Relaxed structures: amorphous In47Sn31Si22 oxide

A learned potential made each cell by melting and quenching, and DFT then relaxed it at 0 K.

A cell of the glass, with its volume free (In16O62Si8Sn11), relaxed in r2SCAN+rVV10:
97
Lattice="10.9395 0 0 0 10.9395 0 0 0 10.9395" pbc="T T T"
O 1.404 0.236 0.197
O 8.968 10.105 0.435
In 4.151 1.805 0.545
In 6.215 6.107 0.49
O 2.464 8.69 0.511
O 2.72 3.356 0.61
Si 0.212 5.367 0.896
O 10.679 3.867 1.134
O 10.18 6.638 1.345
O 5.495 4.204 1.401
O 6.064 1.792 1.475
Sn 3.495 4.944 1.585
O 8.024 3.324 1.744
O 1.593 5.845 1.719
O 10.138 1.266 1.762
O 5.478 9.261 1.831
In 1.039 7.905 1.879
In 1.221 0.81 2.247
Si 6.46 3.174 2.281
O 0.233 9.722 2.339
O 3.353 1.065 2.375
O 7.198 6.078 2.351
Sn 9.163 10.397 2.441
Sn 9.869 3.075 2.711
O 4.426 6.4 2.659
O 8.333 8.633 3.035
Sn 8.931 6.733 3.14
O 3.406 3.879 3.199
In 4.1 8.492 3.173
O 7.653 0.336 3.427
O 0.984 2.638 3.475
O 10.018 4.961 3.689
O 2.137 8.134 3.717
O 6.324 3.613 3.834
Si 3.481 0.624 3.968
Sn 5.935 5.925 4.026
O 10.628 7.585 4.046
O 1.997 10.882 4.051
Si 2.348 3.24 4.186
In 6.709 9.592 4.175
O 4.631 10.497 4.287
O 10.077 10.755 4.326
O 8.962 2.64 4.409
O 5.636 7.866 4.463
Sn 0.647 9.447 4.519
O 7.877 5.998 4.821
O 3.319 2.028 4.865
In 0.642 6.059 5.065
O 1.952 4.421 5.273
In 8.653 0.816 5.506
Sn 8.838 4.285 5.509
O 4.897 5.068 5.512
In 5.707 3.109 5.858
O 7.67 9.909 6.123
O 6.678 1.349 6.19
O 10.259 5.23 6.441
O 0.877 9.989 6.366
O 7.359 4.124 6.807
O 0.925 7.178 6.848
O 9.501 2.21 6.933
In 3.324 5.024 6.872
O 5.026 9.027 6.995
Sn 6.189 10.603 7.309
O 4.391 3.311 7.528
O 4.575 0.675 7.733
O 3.749 6.8 7.845
O 6.479 7.052 8.02
Si 5.073 7.783 7.996
Sn 0.782 8.954 7.971
O 1.718 4.696 8.126
In 7.745 5.505 8.326
Sn 0.031 5.86 8.326
Si 4.354 2.022 8.547
Si 9.666 2.61 8.479
O 9.594 4.221 8.731
O 9.262 6.928 8.676
O 10.151 9.85 8.886
O 2.278 9.763 9.015
O 0.117 2.054 9.199
O 6.872 10.118 9.239
O 2.98 1.906 9.368
O 0.893 7.499 9.374
O 8.627 1.803 9.513
O 4.666 8.298 9.553
In 8.569 8.691 9.633
O 5.454 2.203 9.761
In 1.628 3.376 9.759
In 2.866 7.162 9.82
O 7.109 4.786 10.126
O 0.67 5.262 10.299
In 10.265 0.457 10.371
In 7.236 2.805 10.631
Si 2.525 10.116 10.557
Sn 5.727 9.436 10.829
O 4.046 10.707 10.803
O 4.095 5.928 10.878
O 7.094 7.912 10.878

A cell of the glass, with its volume free (In18O65Si8Sn11), relaxed in r2SCAN+rVV10:
102
Lattice="11.1098 0 0 0 11.1098 0 0 0 11.1098" pbc="T T T"
Si 7.387 1.758 0.195
Sn 1.601 4.394 0.174
O 6.276 2.881 0.259
O 4.615 5.74 0.295
Si 1.039 10.509 0.363
O 1.917 6.289 0.553
O 10.917 3.694 0.689
Si 4.026 10.097 0.722
O 2.598 10.961 0.687
O 3.713 8.544 0.866
In 4.774 3.845 1.127
Sn 0.278 7.273 1.095
O 0.857 9.118 1.155
O 0.276 0.479 1.399
In 10.054 2.037 1.54
O 6.505 8.044 1.503
O 8.038 1.137 1.594
O 8.161 4.359 1.687
O 9.545 7.956 1.758
O 5.05 10.727 1.811
O 2.732 3.852 1.935
In 4.349 6.967 1.96
O 0.038 5.907 2.616
O 5.224 5.206 2.833
In 6.35 9.528 2.928
Sn 9.424 4.906 3.004
O 5.723 2.743 3.121
In 1.421 0.266 3.193
Si 9.185 7.976 3.32
In 7.396 1.641 3.541
O 0.573 2.467 3.499
O 9.238 2.821 3.472
O 2.654 6.988 3.457
O 8.308 6.588 3.595
Sn 2.346 3.409 3.849
O 8.29 9.231 3.835
O 2.881 10.053 3.767
O 2.959 1.524 3.851
O 5.272 7.858 3.887
Si 5.363 4.074 3.984
O 10.449 8.059 4.396
O 6.348 11.08 4.354
O 10.879 0.106 4.491
In 0.866 6.463 4.596
Sn 3.411 8.385 4.666
In 4.308 0.353 4.807
O 10.218 5.068 4.773
O 4.028 3.88 4.858
In 6.763 6.59 5.002
Sn 10.436 2.016 5.088
O 6.442 4.49 5.135
O 8.548 1.157 5.306
O 1.591 4.575 5.285
In 9.739 9.815 5.512
O 1.921 7.802 5.935
O 4.359 9.625 5.921
O 5.412 1.663 6.05
Si 9.713 4.969 6.301
O 8.327 5.71 6.447
O 0.853 1.924 6.535
O 9.756 3.347 6.546
Sn 7.077 0.621 6.618
O 6.502 7.584 6.701
O 11.039 5.659 7.008
O 8.237 10.096 6.954
In 5.512 3.524 7.054
O 11.093 9.731 7.245
In 1.438 3.888 7.283
In 5.276 8.898 7.655
O 7.208 2.29 7.781
O 3.452 3.451 7.838
Sn 1.851 8.652 7.765
O 2.499 10.517 7.797
Sn 0.856 0.483 8.113
O 5.893 10.829 8.082
In 7.487 6.431 8.248
O 9.989 0.807 8.331
O 5.737 5.184 8.26
O 3.625 7.746 8.251
In 9.087 2.616 8.516
O 9.266 7.57 8.474
In 9.51 9.702 8.747
O 9.28 4.668 8.877
Sn 10.76 6.261 8.948
O 1.784 1.94 9.147
Si 3.27 2.562 9.213
O 1.063 4.723 9.246
O 0.907 7.756 9.197
O 4.588 1.649 9.283
O 6.169 8.013 9.404
Si 5.475 0.327 9.536
In 4.638 6.475 9.557
O 0.521 10.565 9.958
O 6.862 0.601 10.313
O 4.619 10.328 10.306
O 7.508 6.137 10.43
O 3.277 3.47 10.572
O 8.676 9.551 10.586
O 8.775 2.425 10.669
In 8.874 4.676 10.941
O 10.285 6.283 10.894
Sn 7.549 8.034 10.975

A cell of the glass, with its volume free (In16O62Si8Sn11), relaxed in r2SCAN+rVV10:
97
Lattice="10.7962 0 0 0 10.7962 0 0 0 10.7962" pbc="T T T"
O 0.424 4.811 0.031
O 7.952 7.891 0.012
In 9.846 6.548 0.197
Sn 2.572 7.156 0.185
In 5.948 6.86 0.373
O 4.553 10.488 0.393
O 2.195 2.859 0.491
O 8.579 4.801 0.458
O 9.702 10.474 0.538
O 5.77 4.741 1.04
Si 9.665 1.233 1.055
Si 1.481 4.195 1.08
In 6.488 0.511 1.158
In 3.022 0.986 1.326
O 2.662 5.306 1.286
O 4.216 7.617 1.302
O 8.172 1.865 1.486
Si 8.116 8.18 1.648
O 1.63 7.838 1.82
O 9.683 7.829 1.878
In 0.366 9.577 1.899
In 7.646 3.847 2.103
O 7.572 9.615 2.132
O 7.041 7.05 2.184
O 10.578 1.152 2.412
O 0.851 3.878 2.521
O 2.378 10.218 2.486
In 4.119 4.573 2.615
O 3.822 2.44 2.692
Sn 3.251 8.428 3.015
O 6.028 0.704 3.178
O 5.963 3.898 3.634
O 8.389 5.083 3.655
O 4.433 6.339 3.79
O 10.595 9.722 3.907
Si 1.229 3.871 4.101
In 6.472 6.181 4.08
O 4.758 9.091 4.095
In 6.774 9.622 4.062
Sn 5.135 2.088 4.239
Sn 10.168 0.959 4.381
O 9.18 2.748 4.445
O 2.685 4.485 4.431
O 1.095 2.328 4.618
O 2.038 7.737 4.573
Si 9.33 4.312 4.771
O 0.079 4.798 4.773
O 7.617 7.786 4.779
O 8.354 0.189 4.928
O 2.462 10.278 5.378
In 3.147 6.297 5.587
Sn 0.809 9.135 5.553
O 6.75 2.189 5.714
O 4.09 1.55 5.796
O 6.226 10.38 5.987
O 0.082 0.272 6.13
Si 7.392 0.715 6.134
In 2.033 1.363 6.179
O 8.771 4.809 6.241
In 4.252 9.885 6.197
O 10.217 7.492 6.264
O 6.504 5.862 6.372
Sn 8.33 6.928 6.436
O 4.307 7.87 6.659
In 6.946 3.852 6.984
O 4.152 5.309 7.222
O 1.678 5.781 7.436
O 1.55 8.608 7.387
O 7.829 0.731 7.676
O 7.344 7.965 7.819
Sn 5.46 6.956 7.927
O 1.94 0.897 8.147
Sn 0.308 7.137 8.093
O 5.409 3.063 8.195
O 0.017 3.138 8.336
Si 2.913 5.09 8.298
O 4.534 10.457 8.433
O 2.715 3.581 8.743
O 10.134 8.988 8.68
In 6.012 1.13 8.779
O 9.585 5.965 8.845
O 7.772 3.466 8.949
In 1.184 9.942 9.046
In 8.251 9.391 9.192
O 6.21 5.766 9.351
Sn 1.37 2.246 9.495
O 3.418 6.082 9.513
Sn 9.577 3.952 9.615
O 5.342 8.261 9.624
Si 4.368 9.582 9.822
O 2.873 8.928 9.901
Sn 6.007 3.876 9.974
O 0.783 7.373 10.082
O 6.998 10.636 10.081
O 1.528 0.484 10.649
O 10.218 2.283 10.733
O 5.637 2.109 10.756

A cell of the glass, with its volume free (In18O65Si8Sn11), relaxed in r2SCAN+rVV10:
102
Lattice="10.931 0 0 0 10.931 0 0 0 10.931" pbc="T T T"
O 6.77 6.999 0.028
O 9.213 3.026 0.093
O 0.008 6.838 0.16
In 10.218 8.777 0.168
Sn 9.999 4.973 0.28
Sn 5.478 5.525 0.319
O 5.805 9.465 0.295
In 0.815 1.096 0.424
O 7.508 1.072 0.685
O 4.615 0.888 1.094
O 6.179 3.747 1.102
O 0.728 10.006 1.067
Si 8.68 2.012 1.256
O 0.533 4.127 1.355
O 9.907 1.032 1.649
O 3.252 8.988 1.599
O 2.192 6.236 1.719
O 8.89 5.835 1.753
O 3.117 3.771 1.934
O 9.218 8.571 2.008
O 4.946 5.997 2.12
O 1.836 1.254 2.238
Si 1.81 4.687 2.191
In 5.645 10.449 2.364
Sn 3.709 1.997 2.619
O 8.212 2.878 2.559
Si 6.64 3.311 2.657
Si 9.218 7.083 2.721
Sn 2.035 10.183 2.692
Sn 3.709 7.363 2.809
In 9.465 10.447 3.048
O 5.75 2.057 3.104
O 5.391 8.504 3.122
O 3.842 0.159 3.528
O 10.659 6.818 3.479
O 7.382 10.329 3.74
O 6.473 4.449 3.812
O 1.288 4.701 3.767
O 0.407 10.051 3.827
O 8.17 7.212 3.965
O 2.687 8.702 4.057
Si 0.074 5.545 4.419
O 3.561 2.941 4.47
O 9.657 4.582 4.506
O 3.404 6.274 4.583
O 9.551 0.809 4.785
In 6.561 8.429 4.787
In 4.658 4.73 4.854
In 7.818 5.461 5.065
In 9.84 2.8 5.531
Si 3.181 9.287 5.501
In 7.635 0.435 5.647
In 0.398 0.033 5.706
O 7.78 2.544 5.673
O 6.158 6.58 5.699
O 2.517 10.771 5.737
O 4.776 9.342 5.788
In 3.758 1.536 5.899
O 0.352 5.883 5.987
O 0.68 2.049 6.257
O 5.729 1.037 6.596
In 2.371 6.321 6.556
O 2.458 8.354 6.596
O 7.373 9.466 6.599
O 4.882 3.647 6.755
O 10.76 9.357 6.786
O 7.608 4.811 7.064
Sn 6.674 3 7.231
O 2.352 4.352 7.443
O 10.077 3.697 7.603
O 4.227 6.201 7.596
O 8.795 7.297 7.579
O 8.8 0.464 7.698
In 5.44 10.029 7.673
O 2.741 1.719 7.787
In 6.448 6.472 7.833
Sn 9.1 9.343 7.958
Sn 1.068 2.999 8.081
Sn 10.135 5.812 8.069
In 1.475 9.058 8.306
O 0.946 6.866 8.362
O 3.334 10.257 8.4
Sn 4.054 4.458 8.573
O 5.993 8.333 8.836
In 9.169 2.063 9.04
O 7.171 2.46 9.027
Si 3.537 1.032 9.065
O 5.136 0.48 9.291
O 5.911 4.928 9.337
O 10.659 9.644 9.317
O 0.245 1.746 9.434
O 4.109 2.673 9.577
O 0.713 4.62 9.634
O 8.957 5.424 9.605
O 2.529 8.183 9.957
O 8.238 9.042 9.975
O 3.553 5.405 10.341
Sn 1.791 6.37 10.32
Si 6.735 8.473 10.329
O 2.602 0.62 10.352
In 3.757 9.72 10.65
In 5.867 1.943 10.67

A cell of the glass, with its volume free (In16O62Si8Sn11), relaxed in r2SCAN+rVV10:
97
Lattice="10.7031 0 0 0 10.7031 0 0 0 10.7031" pbc="T T T"
O 5.896 7.619 0.069
In 9.02 2.066 0.241
Sn 1.434 3.65 0.233
O 7.757 10.625 0.204
Sn 0.202 7.173 0.296
O 9.246 8.42 0.322
O 1.502 5.623 0.759
O 1.383 8.813 0.803
O 5.223 0.923 0.872
Si 8.936 9.821 1.035
O 10.138 0.24 1.056
O 4.413 5.179 1.125
O 2.581 0.47 1.2
O 7.039 5.159 1.228
O 10.251 3.427 1.3
Sn 3.307 9.279 1.673
Sn 3.828 2.075 1.774
In 9.063 5.104 1.854
Si 5.69 4.685 2.04
O 8.018 1.803 2.076
O 2.256 3.328 2.183
O 10.27 6.781 2.209
In 6.623 0.251 2.275
O 5.365 9.232 2.295
O 5.459 3.128 2.37
In 2.668 5.596 2.498
O 3.608 7.407 2.467
O 8.324 9.577 2.512
Sn 5.536 7.52 3.304
O 5.38 5.517 3.431
O 2.801 9.802 3.521
In 9.236 2.365 3.587
O 8.234 4.236 3.622
In 9.399 8.048 3.591
O 7.503 7.064 3.697
O 0.412 1.219 3.824
O 3.597 1.644 3.807
O 1.445 4.836 4.062
O 5.942 0.226 4.306
In 1.674 2.762 4.3
O 10.646 9.364 4.42
O 1.637 7.208 4.496
O 9.863 6.238 4.768
Si 10.475 0.155 4.933
O 8.91 0.72 4.913
Si 4.523 0.848 4.886
Sn 7.948 5.505 5.125
Si 0.759 5.971 5.07
Sn 2.865 8.642 5.062
O 4.724 7.762 5.164
O 10.242 3.25 5.264
O 5.259 1.938 5.881
O 3.778 10.431 5.853
In 7.11 0.782 6.085
O 2.413 2.787 6.201
O 6.281 4.747 6.195
O 7.471 7.131 6.296
O 0.534 0.191 6.412
In 4.246 3.578 6.621
O 0.945 5.593 6.613
Si 9.58 3.281 6.725
O 8.077 2.485 6.847
O 9.961 8.041 6.793
O 7.957 9.716 6.75
O 8.849 4.778 6.985
In 5.479 6.726 6.952
O 2.307 8.357 7.016
O 3.756 5.575 7.13
Si 8.396 8.188 7.094
Sn 0.513 9.236 7.752
In 1.569 1.852 7.92
O 10.478 2.827 7.935
In 3.932 10.155 7.97
Sn 7.192 3.989 8.052
Sn 2.071 6.263 8.075
O 6.162 0.384 8.227
O 5.068 8.395 8.242
O 3.609 1.446 8.314
O 5.263 3.453 8.473
O 8.013 8.098 8.667
O 6.429 5.698 8.82
O 1.872 10.355 8.778
In 7.921 10.202 8.901
O 2.118 4.467 9.103
O 0.79 7.495 9.053
O 10.048 10.287 9.067
In 5.281 1.691 9.644
O 3.584 6.759 9.553
O 7.545 2.734 9.651
In 4.26 4.788 9.8
Si 4.675 7.973 9.812
O 0.803 1.931 10.1
In 7.63 6.723 10.234
O 3.908 9.276 10.385
O 9.438 5.78 10.51
O 3.522 2.922 10.648
Sn 1.073 10.671 10.627

A cell of the glass, with its volume free (In18O65Si7Sn12), relaxed in r2SCAN+rVV10:
102
Lattice="10.9904 0 0 0 10.9904 0 0 0 10.9904" pbc="T T T"
Si 2.502 4.246 0.127
O 9.595 5.32 0.406
O 1.775 7.65 0.399
Si 10.51 3.982 0.559
Sn 10.725 7.266 0.668
O 8.742 7.714 0.801
O 4.664 7.965 0.953
O 6.976 10.044 0.969
O 7.205 3.14 1.245
O 10.774 9.195 1.333
O 3.443 10.946 1.51
In 1.712 9.808 1.59
O 2.669 4.695 1.716
In 3.12 6.766 1.699
O 6.901 5.784 1.766
In 8.832 9.56 1.794
O 10.906 3.508 2.09
In 5.187 10.068 2.052
O 8.848 0.691 2.206
Si 6.766 4.266 2.312
O 0.447 6.365 2.329
O 0.837 0.397 2.96
O 5.92 1.015 3.039
Sn 10.357 1.748 2.951
O 5.272 4.069 2.955
O 2.732 8.333 3.004
O 2.857 2.311 3.372
O 7.831 3.911 3.536
In 1.705 4.09 3.462
O 7.972 9.519 3.698
O 9.296 6 3.804
Si 10.804 6.555 3.824
Sn 7.633 0.537 3.925
O 5.187 9.284 3.927
Sn 4.752 2.36 3.987
O 10.76 8.104 4.237
O 0.51 2.618 4.459
O 9.218 1.533 4.649
Si 8.283 5.051 4.6
Sn 1.88 0.957 4.707
O 0.622 5.46 4.73
O 3.122 4.889 4.84
In 6.786 8.175 4.781
O 7.038 6.053 4.905
Sn 3.457 8.698 4.922
O 1.805 9.957 5.131
O 3.854 0.939 5.225
In 5.129 5.131 5.4
O 4.829 7.232 5.447
O 5.632 3.14 5.569
O 6.88 0.285 5.729
O 2.109 7.444 5.851
O 8.747 4.323 5.999
Sn 0.378 8.608 6.054
In 10.242 2.628 6.23
Sn 1.953 5.491 6.398
O 1.116 1.329 6.6
O 4.238 9.463 6.707
O 9.827 9.799 6.766
O 10.289 7.037 6.906
O 7.28 8.603 6.851
In 4.775 0.484 6.984
O 0.567 4.059 7.152
Sn 8.117 10.779 7.223
O 3.312 4.185 7.431
O 5.811 5.775 7.437
In 5.376 7.894 7.487
O 9.15 1.5 7.669
In 7.544 4.544 7.786
O 1.253 9.119 7.786
O 6.368 0.181 8.204
In 1.992 2.774 8.196
In 9.029 8.108 8.211
O 1.653 6.118 8.3
In 1.132 0.007 8.388
O 3.188 1.002 8.39
O 6.056 3.135 8.468
In 10.592 5.557 8.504
O 9.311 3.733 8.737
In 4.651 4.832 8.892
O 8.458 6.186 8.916
O 0.214 1.727 9.092
O 8.438 9.896 9.143
O 4.066 7.598 9.187
Si 9.579 2.171 9.297
In 1.91 7.937 9.32
O 10.702 7.451 9.667
O 8.118 1.494 9.934
O 6.5 7.694 9.982
O 4.973 9.827 10.123
Sn 6.834 10.754 10.103
O 6.441 4.865 10.202
O 1.879 10.257 10.289
Sn 6.659 2.845 10.39
Si 5.022 8.219 10.387
In 3.519 0.64 10.493
O 2.816 2.792 10.466
O 3.49 5.352 10.496
O 5.529 1.268 10.76
O 0.893 4.52 10.779
O 9.927 2.651 10.921
Sn 7.661 6.269 10.942
